Relaxed structures from a DFT study of the reaction Si-O + H2O → Si-OH + H-O of one molecule with one Si-O bond in organosilicate glass (SiCOH) with one methyl group to each Si (modelled as Si22C22O33H66)

They can include metastable forms, forms that only their symmetry keeps from distorting, and reference structures, such as a clean host or a free molecule. Many lattices were held, and may come from another functional. Learned potentials proposed many of the starting structures, and made any amorphous part.

A cell of the film after the reaction (22 C, 68 H, 34 O and 22 Si atoms), relaxed in r2SCAN+rVV10:
146
Lattice="11.9226 0.101 -0.072 0.0994 11.7058 -0.0318 -0.0716 -0.0326 11.9666" pbc="T T T"
O 0.728 1.506 0.006
Si 4.551 0.723 0.227
H 6.75 1.043 0.388
O 3.985 2.141 0.765
Si 3.515 3.694 0.751
Si 10.328 10.501 0.78
O 7.052 4.404 0.886
H 3.068 8.979 1.04
H 4.338 7.752 1.129
O 10.755 0.287 1.19
H 0.529 9.184 1.229
H 11.065 8.199 1.253
H 2.648 7.294 1.391
O 8.84 10.39 1.44
O 4.528 11.38 1.419
Si 0.114 1.161 1.464
C 11.418 9.204 1.506
H 11.602 5.671 1.647
C 3.39 8.079 1.574
H 8.983 6.835 1.683
O 7.69 1.117 1.914
H 8.333 1.842 1.991
O 11.508 2.641 2.053
H 1.856 11.155 2.101
H 7.329 7.119 2.246
O 9.163 3.769 2.289
Si 7.827 4.731 2.265
C 8.234 6.522 2.412
C 3.349 4.275 2.487
H 3.022 5.317 2.542
Si 8.09 11.335 2.536
C 1.362 0.376 2.559
H 11.416 9.288 2.598
H 2.212 1.049 2.702
C 11.518 5.386 2.703
O 6.641 10.668 2.823
Si 10.693 3.75 2.885
Si 5.08 11.141 2.932
H 2.629 3.659 3.038
H 4.318 4.208 2.995
H 0.609 5.229 3.186
H 10.985 6.181 3.232
H 8.604 6.766 3.412
Si 3.61 8.44 3.378
H 0.935 0.152 3.543
O 6.891 4.26 3.52
H 5.443 1.77 3.613
O 4.205 9.953 3.583
H 9.865 0.375 4.006
C 4.872 0.933 4.031
O 4.716 7.395 3.987
H 1.312 9.065 4.036
C 9.059 11.478 4.102
H 3.84 1.264 4.182
H 1.606 7.334 4.298
O 10.667 3.274 4.447
C 2.053 8.332 4.374
H 9.353 10.488 4.471
H 8.347 0.247 4.908
H 5.286 0.699 5.019
H 11.279 7.768 5.041
Si 7.062 4.662 5.099
O 6.671 6.221 5.29
H 9.538 7.494 5.329
H 2.25 8.526 5.435
O 8.639 4.585 5.465
Si 5.387 7.197 5.456
H 6.564 9.341 5.473
Si 10.028 3.835 5.841
C 10.499 7.719 5.806
H 5.011 3.539 5.854
H 11.818 11.693 5.885
H 1.659 11.439 6.032
H 6.432 2.512 6.11
C 6.063 3.541 6.155
C 5.93 8.801 6.186
H 10.425 8.705 6.277
O 4.293 6.424 6.384
H 5.069 9.439 6.416
O 11.024 4.96 6.466
C 0.673 0.057 6.622
H 9.146 1.662 6.582
H 0.759 1.135 6.792
C 9.724 2.472 7.036
Si 10.855 6.453 7.098
H 6.504 8.636 7.104
H 6.121 3.876 7.195
H 3.628 1.272 7.347
H 10.647 2.037 7.429
H 2.132 4.553 7.706
O 0.831 9.227 7.819
H 9.149 2.86 7.884
Si 3.827 6.316 7.935
O 0.31 6.661 7.981
H 4.655 11.617 7.973
H 3.72 3.856 8.075
H 8.097 11.325 8.136
O 9.616 6.41 8.164
O 2.792 7.537 8.221
Si 0.662 10.805 8.162
C 4.086 0.869 8.257
C 3.05 4.694 8.287
H 4.883 1.554 8.568
Si 1.243 7.852 8.581
O 11.15 11.133 8.825
O 5.131 6.525 8.881
O 9.773 8.888 8.996
O 7.488 7.587 9.219
O 1.857 11.213 9.185
C 8.35 11.376 9.202
H 5.925 3.916 9.287
H 2.79 4.636 9.349
Si 9.098 7.436 9.316
H 8.377 0.725 9.5
Si 2.847 0.647 9.604
H 0.01 4.419 9.648
H 5.268 9.616 9.583
Si 9.879 10.42 9.551
H 10.998 3.016 9.655
H 7.622 4.045 9.772
H 7.499 10.998 9.776
O 2.074 2.058 9.868
Si 6.054 7.33 9.945
C 6.621 3.756 10.115
C 11.622 3.702 10.236
H 6.626 2.691 10.366
C 1.087 8.009 10.41
C 5.308 8.933 10.439
H 0.09 8.331 10.719
H 1.802 8.76 10.765
H 4.285 8.806 10.804
H 1.319 7.061 10.911
O 3.573 0.154 10.972
Si 1.135 2.713 11.029
H 11.001 4.124 11.034
C 9.568 6.826 10.989
H 10.65 6.703 11.09
O 10.161 10.31 11.147
H 9.091 5.864 11.201
O 6.292 6.365 11.244
H 5.887 9.423 11.23
Si 6.091 4.775 11.552
O 6.007 0.82 11.666
H 9.222 7.542 11.741
O 2.021 3.76 11.919
O 4.518 4.552 11.889

A cell of the film after the gas was taken out (22 C, 66 H, 33 O and 22 Si atoms), relaxed in r2SCAN+rVV10:
143
Lattice="11.9226 0.101 -0.072 0.0994 11.7058 -0.0318 -0.0716 -0.0326 11.9666" pbc="T T T"
O 4.557 4.698 -0.021
O 2.174 3.59 0.123
O 0.733 1.366 0.22
O 6.129 0.182 0.403
Si 4.544 0.552 0.472
O 4.381 2.154 0.51
Si 3.667 3.594 0.774
Si 10.034 10.547 0.825
O 6.974 4.539 1.062
H 2.98 8.735 1.126
O 8.424 10.584 1.096
O 10.526 0.313 1.188
H 4.571 7.961 1.192
H 3.11 6.984 1.36
Si 11.745 1.336 1.491
H 0.143 5.564 1.495
H 8.027 7.414 1.46
H 8.371 2.003 1.568
C 3.561 7.947 1.619
H 11.908 9.189 1.62
Si 7.253 11.575 1.622
H 10.397 8.282 1.748
O 11.101 2.794 1.786
O 4.038 11.622 1.806
C 10.845 9.271 1.878
C 7.826 1.44 2.331
O 9.283 4.6 2.296
Si 7.754 5.135 2.35
C 7.705 6.974 2.407
C 3.639 3.967 2.576
C 0.053 5.308 2.556
H 6.686 7.32 2.607
H 7.019 2.082 2.698
Si 10.744 4.063 2.727
H 3.287 4.984 2.773
O 6.348 10.811 2.761
H 1.345 11.358 2.78
H 1.041 5.006 2.913
H 10.77 9.533 2.939
C 0.821 0.645 2.992
H 4.658 3.902 2.974
H 11.677 6.312 3.026
H 3.004 3.271 3.135
H 1.658 1.324 3.186
H 8.517 1.257 3.162
H 8.345 7.364 3.207
Si 4.79 11.128 3.179
Si 3.618 8.252 3.44
O 7.015 4.48 3.654
O 4.048 9.81 3.722
H 0.206 0.606 3.897
H 1.194 8.509 3.852
O 4.781 7.307 4.102
H 5.06 1.663 4.159
O 10.74 3.542 4.275
C 2.022 7.975 4.332
H 1.769 6.911 4.365
C 4.616 0.726 4.507
H 3.58 0.932 4.797
H 11.479 7.512 5.15
Si 7.186 4.756 5.251
H 5.157 0.41 5.405
H 9.729 7.31 5.42
H 2.092 8.329 5.368
O 8.762 4.675 5.609
O 6.734 6.283 5.561
Si 5.372 7.163 5.613
H 6.349 9.4 5.63
Si 10.134 3.821 5.759
H 5.16 3.547 5.946
C 10.69 7.517 5.906
H 9.225 1.55 6.03
H 6.595 2.514 6.074
H 0.154 11.31 6.066
C 6.219 3.531 6.222
H 1.909 11.184 6.212
H 10.646 8.519 6.343
C 5.761 8.812 6.343
O 4.245 6.335 6.456
C 9.819 2.237 6.643
O 11.157 4.764 6.604
H 4.848 9.373 6.571
C 1 11.51 6.73
H 0.968 0.887 6.913
H 10.741 1.723 6.923
Si 10.98 6.264 7.225
H 6.297 3.77 7.288
H 6.353 8.703 7.257
H 3.722 1.135 7.568
H 9.258 2.436 7.563
H 2.25 4.325 7.81
H 3.874 3.65 8.041
Si 3.908 6.117 8.031
O 0.966 9 7.997
H 8.297 11.234 8.145
H 4.796 11.494 8.149
O 0.41 6.445 8.162
C 3.198 4.454 8.344
O 9.708 6.252 8.251
Si 0.823 10.584 8.314
C 4.196 0.721 8.464
O 2.884 7.285 8.5
H 4.969 1.426 8.79
Si 1.329 7.628 8.794
O 5.297 6.324 8.854
O 11.298 10.966 8.932
O 9.921 8.728 9.085
O 7.596 7.522 9.235
C 8.483 11.221 9.224
H 3.002 4.333 9.414
Si 9.195 7.295 9.386
H 5.199 9.448 9.406
O 2.005 10.979 9.358
H 5.955 3.635 9.512
H 8.475 0.553 9.595
Si 10.003 10.264 9.626
H 11.167 2.841 9.683
H 7.608 10.786 9.717
Si 2.96 0.433 9.8
H 0.186 4.239 9.756
Si 6.141 7.238 9.899
H 7.644 3.832 10.01
O 2.153 1.815 10.09
C 11.743 3.524 10.317
C 5.307 8.823 10.298
C 6.633 3.605 10.369
C 1.122 7.814 10.615
H 4.304 8.654 10.701
H 6.634 2.588 10.776
H 0.121 8.145 10.904
H 1.835 8.567 10.97
H 5.877 9.394 11.039
H 11.062 3.943 11.065
H 10.702 6.446 11.123
C 9.63 6.653 11.058
H 1.345 6.873 11.132
O 3.802 11.63 11.127
Si 1.196 2.521 11.203
O 6.363 6.351 11.247
O 10.226 10.175 11.232
H 9.095 5.725 11.282
Si 6.087 4.802 11.661
H 9.376 7.38 11.835

A cell of the film with the gas or its products, at a minimum along the reaction's path (22 C, 68 H, 34 O and 22 Si atoms), relaxed in r2SCAN+rVV10:
146
Lattice="11.0894 -0.0019 -0.0105 -0.0254 12.0279 0.3979 -0.02 0.3939 12.4046" pbc="T T T"
H 0.975 1.729 0.138
O 1.283 7.047 0.308
C 0.758 2.768 0.406
O 5.55 4.896 0.484
H 10.858 2.789 0.864
O 6.126 7.408 0.933
H 6.238 1.915 1.018
O 3.513 3.291 0.963
Si 6.305 9.037 1.059
O 3.666 6.597 1.232
Si 5.218 6.168 1.448
H 3.932 9.529 1.475
Si 2.017 3.422 1.575
Si 2.091 6.524 1.628
H 9.101 4.198 1.725
H 10.719 0.093 1.759
H 8.692 2.481 1.816
O 1.69 4.982 1.938
H 10.03 7.142 1.863
O 7.713 9.302 1.858
C 4.869 9.742 2.002
H 8.476 6.343 2.142
H 4.958 10.829 2.104
H 0.855 10.879 2.161
C 8.568 3.449 2.318
H 7.502 3.696 2.294
C 9.235 6.985 2.597
H 1.1 0.325 2.731
C 0.344 11.612 2.795
H 1.959 8.644 2.851
H 7.496 12.101 2.892
O 2.037 2.597 2.975
H 4.795 9.315 3.009
C 1.759 7.594 3.085
Si 8.502 8.594 3.091
C 5.499 5.746 3.221
H 9.658 6.45 3.449
H 0.73 7.527 3.445
H 6.179 0.678 3.488
H 4.919 4.852 3.482
H 6.547 5.552 3.468
O 9.685 9.571 3.578
H 5.162 6.563 3.868
H 2.423 7.316 3.912
C 7.031 12.052 3.884
O 10.823 3.188 3.972
Si 9.215 3.349 4.043
H 6.684 11.023 4.025
Si 10.588 10.77 4.183
O 7.412 8.395 4.295
Si 1.267 2.86 4.399
Si 8.242 0.504 4.81
O 8.529 2.097 4.81
H 2.001 5.173 4.799
O 8.783 4.668 4.886
O 9.643 11.781 5.033
H 3.942 12.016 5.099
O 1.367 1.452 5.224
O 0.569 10.124 5.23
H 4.478 1.562 5.324
H 3.227 4.002 5.294
C 2.15 4.208 5.295
H 10.54 7.238 5.497
C 4.042 0.598 5.61
Si 7.325 8.152 5.899
H 0.21 5.759 6.128
H 4.882 7.983 6.104
Si 8.877 5.563 6.233
O 7.609 6.587 6.245
H 5.431 9.668 6.239
Si 2.369 0.817 6.349
H 1.819 4.271 6.333
C 10.481 6.465 6.272
H 1.873 7.866 6.35
C 5.662 8.633 6.514
O 8.495 9.056 6.578
H 10.729 2.019 6.658
H 4.719 12.138 6.689
O 7.584 12.171 6.658
O 10.818 2.964 6.846
Si 0.922 10.08 6.818
H 9.92 3.257 7.078
H 10.64 6.947 7.239
C 1.961 8.597 7.16
O 1.726 11.426 7.234
H 3.015 8.876 7.252
O 8.727 4.57 7.527
O 2.435 1.786 7.649
H 5.618 8.555 7.607
O 10.643 10.066 7.689
H 3.002 5.993 7.764
H 4.354 4.857 7.862
Si 9.165 9.502 7.978
H 1.652 8.11 8.089
O 9.094 1.1 8.238
H 5.918 1.564 8.277
Si 7.824 12.15 8.261
C 3.769 5.588 8.432
C 6.299 0.633 8.712
H 4.44 6.405 8.715
O 8.245 10.632 8.687
O 9.212 8.239 8.973
H 5.492 11.9 9.009
Si 1.905 2.016 9.172
Si 8.846 4.637 9.165
O 0.372 1.531 9.358
O 2.007 3.605 9.498
H 6.816 5.956 9.465
Si 9.868 1.68 9.558
H 6.46 4.232 9.57
O 9.922 5.788 9.555
O 9.424 3.233 9.718
H 3.251 8.694 9.714
H 6.458 0.799 9.781
Si 3.012 4.806 9.917
C 7.186 5 9.855
Si 9.922 7.318 10.104
H 4.018 1.323 10.203
C 2.971 1.027 10.309
O 0.384 7.787 10.259
H 2.87 11.991 10.453
O 2.162 5.882 10.792
C 3.046 8.608 10.785
O 4.188 4.192 10.863
H 7.194 5.069 10.947
C 9.379 0.753 11.075
Si 1.698 7.402 11.135
H 2.781 9.604 11.158
H 7.22 9.776 11.179
H 5.486 10.141 11.237
H 8.314 0.867 11.296
H 3.965 8.291 11.289
H 2.687 1.148 11.359
H 9.566 11.711 11.375
H 7.938 7.304 11.555
C 9.015 7.435 11.687
H 6.783 2.713 11.795
C 6.426 10.209 11.795
H 9.937 1.131 11.938
H 0.692 3.752 11.889
H 6.654 11.272 11.925
H 5.399 1.619 12.014
H 9.179 8.396 12.183
C 5.891 2.518 12.399
Si 4.742 3.955 12.371
H 9.364 6.649 12.362

A cell of the film with the gas or its products, at a minimum along the reaction's path (22 C, 68 H, 34 O and 22 Si atoms), relaxed in r2SCAN+rVV10:
146
Lattice="11.0894 -0.0019 -0.0105 -0.0254 12.0279 0.3979 -0.02 0.3939 12.4046" pbc="T T T"
H 0.207 1.992 0.178
C 0.311 3.079 0.19
H 10.316 6.218 0.333
O 5.87 7.407 0.303
H 10.158 7.98 0.315
O 3.135 3.177 0.508
H 10.46 3.49 0.554
H 6.072 2.28 0.934
Si 6.135 8.922 0.891
C 4.573 9.917 0.895
Si 5.282 6.073 1.036
Si 1.732 3.572 1.236
H 3.771 9.407 1.436
H 4.747 10.883 1.386
O 1.65 5.172 1.524
Si 2.338 6.638 1.513
H 7.51 5.33 1.743
H 10.398 0.283 1.878
O 3.928 6.481 1.85
C 6.503 5.299 2.172
H 9.211 7.075 2.241
H 6.248 4.252 2.356
O 6.632 8.726 2.434
H 8.657 3.285 2.5
H 0.55 8.016 2.477
H 0.438 10.998 2.52
O 1.709 2.804 2.663
C 1.562 7.727 2.772
H 6.527 0.258 2.948
H 10.057 2.265 2.903
H 2.143 8.642 2.922
H 10.186 4.023 3.011
C 10.929 11.75 3.035
H 6.532 5.795 3.145
H 0.551 0.411 3.151
C 9.513 3.173 3.173
C 8.983 7.24 3.296
O 8.727 10.029 3.332
H 4.646 3.035 3.35
Si 7.844 8.669 3.501
H 4.081 4.678 3.7
H 8.598 6.307 3.707
H 1.497 7.206 3.734
H 9.926 7.469 3.799
C 4.064 3.642 4.052
H 5.274 0.612 4.152
Si 2.342 3.001 4.156
Si 9.784 10.909 4.2
H 5.94 11.008 4.43
C 6.17 12.077 4.37
O 2.329 1.493 4.784
Si 8.955 3.149 4.921
H 4.576 3.61 5.02
O 7.117 8.663 4.954
O 1.446 4.016 5.056
O 8.941 11.944 5.126
Si 7.522 0.526 5.156
O 7.703 2.143 5.177
O 10.608 9.92 5.21
O 8.436 4.639 5.312
H 0.641 3.616 5.45
H 2.47 9.131 5.604
O 10.254 2.75 5.851
H 10.276 7.409 5.861
H 0.014 5.85 6.02
Si 2.207 0.725 6.199
H 3.966 11.128 6.172
C 10.339 6.495 6.456
H 1.517 7.96 6.527
Si 7.144 8.219 6.507
C 1.866 8.996 6.507
Si 0.451 10.169 6.536
O 0.938 11.716 6.517
Si 8.722 5.614 6.575
H 4.612 0.497 6.654
O 7.456 6.633 6.65
H 10.183 2.493 6.786
H 4.719 8.078 6.86
C 3.735 11.846 6.964
O 7.12 12.066 7.061
O 8.358 9.023 7.211
H 5.351 9.691 7.247
C 5.555 8.619 7.313
O 1.921 1.827 7.358
H 4.048 4.443 7.386
H 2.961 5.83 7.357
H 2.512 9.155 7.374
H 10.684 6.767 7.46
O 8.721 4.676 7.904
O 10.678 9.973 7.895
H 3.649 11.294 7.906
C 3.681 5.288 7.979
H 4.533 5.942 8.188
H 5.603 8.349 8.372
Si 9.209 9.598 8.44
O 8.245 1.488 8.606
Si 7.452 12.125 8.648
O 10.773 2.034 8.685
Si 1.309 2.152 8.819
H 5.27 0.832 9.001
H 3.51 8.311 8.996
O 8.453 10.897 9.035
O 1.647 3.695 9.188
Si 2.902 4.671 9.524
Si 8.764 4.909 9.511
H 5.37 11.09 9.504
Si 9.43 1.967 9.617
O 9.309 8.508 9.627
H 6.997 6.587 9.731
C 5.912 12.029 9.65
H 6.332 4.948 9.828
O 9.977 5.941 9.861
H 3.086 0.925 9.965
C 1.997 0.98 10.071
C 7.174 5.58 10.127
C 3.432 8.497 10.068
O 9.078 3.454 10.172
O 0.683 7.854 10.228
H 3.193 9.556 10.215
H 1.564 11.999 10.328
O 3.982 3.805 10.398
Si 10.22 7.439 10.449
O 2.361 5.86 10.489
H 4.407 8.294 10.527
H 6.162 12.113 10.712
Si 2.14 7.436 10.82
C 9.621 0.807 11.037
H 1.79 1.296 11.098
H 9.377 11.809 11.129
H 7.162 5.655 11.217
H 7.323 10.003 11.235
H 10.634 0.819 11.443
H 0.422 3.824 11.565
H 6.605 2.852 11.661
H 8.936 1.078 11.848
Si 4.396 3.89 11.973
H 5.364 1.65 12.07
C 9.799 7.452 12.238
C 5.73 2.659 12.292
O 4.875 5.419 12.261
C 7.437 10.149 12.313
H 4.197 10.51 12.283
H 8.718 7.357 12.39
O 2.137 7.662 12.428
H 7.409 11.226 12.515
H 8.433 9.799 12.594

A cell of the film after the reaction (22 C, 68 H, 34 O and 22 Si atoms), relaxed in r2SCAN+rVV10:
146
Lattice="11.0894 -0.0019 -0.0105 -0.0254 12.0279 0.3979 -0.02 0.3939 12.4046" pbc="T T T"
C 5.736 2.273 0.215
C 0.402 3.051 0.246
H 10.065 6.368 0.228
H 0.358 1.958 0.252
H 10.503 3.42 0.518
O 3.178 3.337 0.78
O 5.988 7.399 0.76
Si 6.186 9.008 1.011
H 3.767 9.509 0.992
H 6.036 2.303 1.268
Si 1.704 3.638 1.402
Si 5.213 6.104 1.358
Si 2.161 6.715 1.62
C 4.611 9.754 1.647
O 1.5 5.232 1.678
H 4.687 10.845 1.71
O 3.757 6.573 1.905
H 8.518 6.56 1.962
H 10.252 12.055 2.002
O 7.372 9.202 2.116
H 8.716 3.472 2.342
H 7.141 4.976 2.327
H 0.582 11.028 2.26
H 0.504 8.284 2.577
H 4.38 9.377 2.649
H 0.516 0.576 2.667
C 6.15 5.26 2.688
C 10.994 11.732 2.742
H 10.036 2.386 2.807
O 1.634 2.852 2.818
H 10.018 6.971 2.788
C 8.934 6.916 2.904
C 1.446 7.83 2.895
H 10.211 4.132 3.036
H 5.636 4.342 2.98
H 6.851 11.754 3.028
C 9.503 3.3 3.083
H 2.142 8.646 3.117
Si 8.219 8.558 3.339
H 5.511 0.351 3.567
H 6.285 5.858 3.593
H 8.716 6.165 3.664
O 9.413 9.586 3.685
H 1.261 7.285 3.827
C 6.381 11.755 4.019
H 4.486 2.948 4.054
H 3.863 4.6 4.249
H 6.081 10.726 4.231
Si 10.168 10.932 4.175
Si 2.039 2.968 4.395
C 3.767 3.568 4.6
O 7.211 8.437 4.624
O 7.569 2.027 4.749
Si 7.617 0.398 4.833
Si 8.772 3.125 4.756
O 9.096 11.937 4.869
O 1.865 1.452 4.994
O 1.06 3.989 5.194
O 8.17 4.546 5.266
O 0.172 10.486 5.287
H 10.109 7.201 5.48
H 0.278 3.543 5.59
H 4.104 11.5 5.6
H 4.047 3.557 5.659
O 9.944 2.642 5.805
H 4.837 0.959 5.851
H 10.961 5.726 5.971
C 10.161 6.42 6.247
Si 7.135 8.201 6.23
H 1.349 7.987 6.27
Si 2.447 0.791 6.361
Si 8.549 5.556 6.486
H 2.758 9.039 6.47
H 5.269 9.756 6.541
C 4.108 12.177 6.459
H 9.69 2.202 6.634
O 7.324 6.626 6.58
H 4.725 8.063 6.558
Si 0.681 10.283 6.808
O 7.275 12.013 6.773
C 5.514 8.748 6.882
C 1.767 8.802 6.868
O 8.368 9.021 6.905
H 10.45 6.9 7.189
O 1.465 11.621 7.279
H 4.481 11.627 7.324
O 2.485 1.922 7.532
H 3.269 5.962 7.592
H 4.507 4.711 7.759
O 8.578 4.671 7.844
O 10.531 10.147 7.836
H 1.879 8.442 7.894
H 5.525 8.755 7.978
O 8.758 1.319 8.149
Si 9.093 9.562 8.239
C 3.967 5.497 8.298
H 5.611 1.46 8.441
Si 7.598 12.174 8.353
H 4.703 6.246 8.606
O 0.1 1.984 8.668
C 6.121 0.612 8.913
Si 1.686 2.224 8.915
O 8.195 10.75 8.889
H 3.544 8.502 9.242
O 1.875 3.798 9.257
O 9.265 8.374 9.321
Si 9.744 1.826 9.367
Si 8.808 4.763 9.447
H 5.381 11.816 9.39
Si 3.066 4.789 9.736
O 9.984 5.853 9.76
H 6.391 0.913 9.931
O 9.254 3.271 9.93
H 6.428 4.604 10.017
H 6.976 6.283 10.035
O 0.62 7.82 10.2
C 2.321 1.117 10.251
H 3.414 1.163 10.291
C 7.26 5.257 10.299
Si 10.139 7.39 10.286
C 3.371 8.608 10.316
H 2.001 12.109 10.443
H 3.142 9.659 10.521
C 9.768 0.596 10.737
O 4.07 3.896 10.669
O 2.406 5.936 10.68
H 4.304 8.355 10.835
H 10.042 11.64 10.761
Si 2.039 7.498 10.937
H 5.976 10.061 11.043
H 8.784 0.49 11.205
H 1.941 1.393 11.239
H 7.36 5.219 11.387
H 10.473 0.896 11.515
H 7.663 9.774 11.477
H 0.587 3.782 11.629
C 6.716 10.185 11.839
H 6.614 2.792 12.005
C 9.551 7.525 12.02
H 6.858 11.261 11.989
H 8.469 7.375 12.093
Si 4.46 3.964 12.248
H 5.301 1.672 12.421
O 5.016 5.469 12.517
O 1.882 7.73 12.539
H 9.788 8.501 12.457

A cell of the film after the gas was taken out (22 C, 66 H, 33 O and 22 Si atoms), relaxed in r2SCAN+rVV10:
143
Lattice="11.0894 -0.0019 -0.0105 -0.0254 12.0279 0.3979 -0.02 0.3939 12.4046" pbc="T T T"
Si 4.705 3.526 0.113
C 5.809 2.055 0.157
H 0.919 1.756 0.265
O 1.305 7.1 0.291
C 0.768 2.836 0.359
H 10.813 2.996 0.627
O 5.535 4.85 0.586
O 6.136 7.371 0.955
O 3.459 3.324 1.141
Si 6.332 8.999 1.081
H 6.173 1.872 1.173
O 3.66 6.59 1.254
H 3.951 9.518 1.403
Si 5.208 6.159 1.504
Si 1.919 3.497 1.63
Si 2.08 6.585 1.632
H 8.935 2.497 1.869
H 9.379 4.214 1.85
H 10.033 7.13 1.89
O 7.713 9.259 1.923
O 1.612 5.064 1.966
C 4.868 9.717 1.97
H 4.965 10.802 2.086
H 10.585 12.054 2.106
H 7.705 3.733 2.159
H 8.496 6.311 2.198
H 0.839 10.914 2.197
C 8.752 3.468 2.345
C 9.256 6.96 2.64
H 0.949 0.417 2.698
H 1.968 8.728 2.826
C 0.259 11.636 2.782
H 7.429 12.063 2.858
O 1.759 2.683 3.028
H 4.746 9.284 2.97
C 1.763 7.682 3.073
Si 8.513 8.558 3.154
C 5.465 5.786 3.29
H 6.076 0.578 3.44
H 0.735 7.623 3.44
H 6.501 5.543 3.546
H 9.706 6.428 3.482
H 4.839 4.932 3.578
O 9.69 9.545 3.643
C 6.955 11.989 3.843
H 5.173 6.641 3.91
H 2.43 7.41 3.899
H 6.648 10.947 3.977
Si 9.1 3.368 4.154
Si 10.539 10.806 4.201
O 10.695 3.281 4.436
O 7.433 8.339 4.361
Si 1.174 2.902 4.536
Si 8.13 0.486 4.784
O 8.333 2.091 4.777
O 8.524 4.685 4.911
H 2.083 5.168 4.857
H 3.812 11.888 4.95
H 4.409 1.459 5.047
O 9.557 11.817 5.005
O 1.333 1.482 5.313
O 0.555 10.244 5.26
C 4.002 0.512 5.418
C 2.137 4.219 5.401
H 3.193 3.932 5.469
H 10.345 7.349 5.568
H 0.075 5.79 5.739
Si 7.317 8.17 5.974
H 4.878 8.052 6.134
C 10.402 6.435 6.169
H 5.447 9.734 6.224
Si 2.422 0.801 6.317
Si 8.784 5.548 6.263
H 1.737 7.875 6.336
H 1.781 4.377 6.424
O 7.555 6.616 6.397
H 4.744 12.085 6.449
C 5.655 8.707 6.541
O 8.502 9.08 6.621
O 7.465 12.111 6.62
Si 0.918 10.134 6.841
C 1.918 8.611 7.124
H 2.986 8.845 7.135
H 10.742 6.715 7.171
O 1.773 11.443 7.291
O 8.746 4.536 7.534
O 2.7 1.796 7.578
H 5.585 8.668 7.634
O 10.648 10.116 7.725
H 3.242 6.098 7.884
H 4.614 4.992 8.035
Si 9.171 9.547 8.016
O 8.992 1.2 8.091
H 1.655 8.151 8.081
Si 7.761 12.177 8.215
H 5.84 1.557 8.283
C 3.968 5.68 8.59
C 6.245 0.629 8.703
O 8.253 10.694 8.699
O 0.371 1.807 8.772
Si 1.948 2.089 8.995
H 4.591 6.501 8.958
O 9.22 8.29 9.02
H 5.448 11.885 9.009
Si 8.858 4.612 9.158
Si 9.938 1.724 9.305
O 2.133 3.661 9.367
O 9.915 5.796 9.53
H 6.807 5.895 9.549
H 6.497 4.16 9.643
O 9.444 3.213 9.728
H 3.294 8.655 9.678
H 6.427 0.791 9.77
C 7.214 4.943 9.907
Si 3.09 4.826 9.966
Si 9.935 7.316 10.103
O 0.404 7.776 10.238
C 2.674 0.988 10.285
H 3.753 1.157 10.356
H 2.489 11.97 10.399
C 3.075 8.597 10.748
C 9.828 0.594 10.759
O 2.169 5.874 10.806
H 10.146 11.617 10.889
O 4.132 4.13 11.004
H 7.267 4.993 11
H 8.8 0.505 11.127
Si 1.717 7.407 11.119
H 2.81 9.603 11.091
H 7.34 9.755 11.241
H 5.599 10.084 11.221
H 2.238 1.148 11.275
H 3.987 8.291 11.272
H 10.446 0.957 11.586
H 7.988 7.266 11.607
C 9.068 7.4 11.712
H 0.905 3.692 11.785
C 6.511 10.17 11.821
H 6.659 2.593 11.912
H 6.71 11.24 11.959
H 5.256 1.552 12.23
H 9.242 8.353 12.221
H 9.437 6.602 12.364
